Relaxed structures: Fm-3m Na2S(110) on Fm-3m KCl(100)

2 cells of Na2S(110) on 3 of KCl(100), with [1-10] along [011]; the film is strained by +2.2% and −3.6% in the plane and +0.6% along its normal. The learned potential PET-MAD placed the film on the substrate, for up to three pairs of terminations. DFT then relaxed up to 6 Å on each side of the interface, with the rest of the substrate held and the rest of the film rigid, and the same atoms of each slab alone.

The interface (18 Cl, 18 K, 32 Na and 16 S atoms), relaxed in r2SCAN+rVV10:
84
Lattice="4.4126 0 0 0 13.2377 0 0 0 48" pbc="T T F"
Cl 4.41 0.002 6.737
Cl 4.41 4.414 6.737
Cl 4.41 8.827 6.737
K 2.205 2.208 6.763
K 2.205 6.621 6.763
K 2.205 11.033 6.763
K 0.007 0.005 9.855
Cl 2.209 2.209 9.856
K 0.007 4.418 9.855
Cl 2.209 6.622 9.856
K 0.007 8.83 9.855
Cl 2.209 11.035 9.856
Cl 0 0 12.98
K 2.206 2.206 12.98
Cl 0 4.413 12.98
K 2.206 6.619 12.98
Cl 0 8.825 12.98
K 2.206 11.031 12.98
K 0 0 16.1
Cl 2.206 2.206 16.1
K 0 4.413 16.1
Cl 2.206 6.619 16.1
K 0 8.825 16.1
Cl 2.206 11.031 16.1
Cl 4.393 0.026 19.246
Cl 4.393 4.386 19.246
K 2.186 6.621 19.19
Cl 4.391 8.825 19.151
K 2.186 11.03 19.19
K 2.187 2.206 19.314
Cl 2.174 6.753 22.228
K 4.381 8.826 22.23
Cl 2.174 10.9 22.229
K 4.38 4.542 22.405
K 4.38 13.113 22.405
Cl 2.173 2.209 22.801
Na 2.169 6.949 25.13
Na 2.165 10.714 25.128
Na 2.165 0.615 25.275
Na 2.169 3.81 25.274
S 4.375 5.406 25.335
S 4.371 12.258 25.336
S 2.164 8.832 27.339
S 2.164 2.214 27.546
Na 4.371 7.143 27.483
Na 4.37 10.521 27.483
Na 4.37 0.554 27.583
Na 4.371 3.873 27.583
Na 2.163 0.581 29.826
Na 2.163 3.847 29.827
S 4.37 5.523 29.827
Na 2.163 7.2 29.826
Na 2.163 10.466 29.827
S 4.37 12.142 29.827
Na 4.37 0.537 32.13
S 2.163 2.213 32.13
Na 4.37 3.891 32.13
Na 4.37 7.156 32.13
S 2.163 8.832 32.13
Na 4.37 10.509 32.13
Na 2.163 0.581 34.434
Na 2.163 3.847 34.434
S 4.37 5.523 34.434
Na 2.163 7.2 34.434
Na 2.163 10.466 34.434
S 4.37 12.142 34.434
Na 4.37 0.537 36.738
S 2.163 2.213 36.738
Na 4.37 3.891 36.737
Na 4.37 7.156 36.738
S 2.163 8.832 36.738
Na 4.37 10.509 36.737
Na 2.164 0.589 39.009
Na 2.165 3.84 39.011
Na 2.164 7.208 39.009
Na 2.165 10.458 39.011
S 4.37 5.524 39.104
S 4.37 12.143 39.104
S 2.17 2.213 41.234
S 2.17 8.832 41.234
Na 4.375 0.689 41.294
Na 4.375 3.739 41.294
Na 4.375 7.308 41.294
Na 4.375 10.357 41.294

The strained slab of Fm-3m Na2S(110) alone (32 Na and 16 S atoms), relaxed in r2SCAN+rVV10:
48
Lattice="4.4126 0 0 0 13.2377 0 0 0 30.24" pbc="T T F"
Na 2.16 0.459 7.126
Na 2.161 3.967 7.12
Na 2.163 7.027 7.105
Na 2.163 10.639 7.104
S 4.37 5.495 7.17
S 4.369 12.172 7.171
S 2.157 2.216 9.319
S 2.158 8.835 9.29
Na 4.364 0.535 9.408
Na 4.364 3.897 9.409
Na 4.366 7.152 9.385
Na 4.365 10.517 9.389
Na 2.156 0.583 11.669
Na 2.156 3.848 11.669
S 4.363 5.524 11.669
Na 2.156 7.202 11.669
Na 2.156 10.467 11.669
S 4.363 12.143 11.669
Na 4.363 0.539 13.973
S 2.156 2.215 13.973
Na 4.363 3.892 13.972
Na 4.363 7.158 13.973
S 2.156 8.834 13.973
Na 4.363 10.511 13.972
Na 2.156 0.583 16.276
Na 2.156 3.848 16.276
S 4.363 5.524 16.276
Na 2.156 7.202 16.276
Na 2.156 10.467 16.276
S 4.363 12.143 16.276
Na 4.363 0.539 18.58
S 2.156 2.215 18.58
Na 4.363 3.892 18.58
Na 4.363 7.158 18.58
S 2.156 8.834 18.58
Na 4.363 10.511 18.58
Na 2.157 0.591 20.852
Na 2.158 3.841 20.854
S 4.363 5.526 20.946
Na 2.157 7.209 20.852
Na 2.158 10.46 20.854
S 4.363 12.144 20.946
Na 4.368 0.69 23.136
S 2.163 2.215 23.077
Na 4.368 3.74 23.136
Na 4.368 7.309 23.136
S 2.163 8.834 23.077
Na 4.368 10.359 23.136
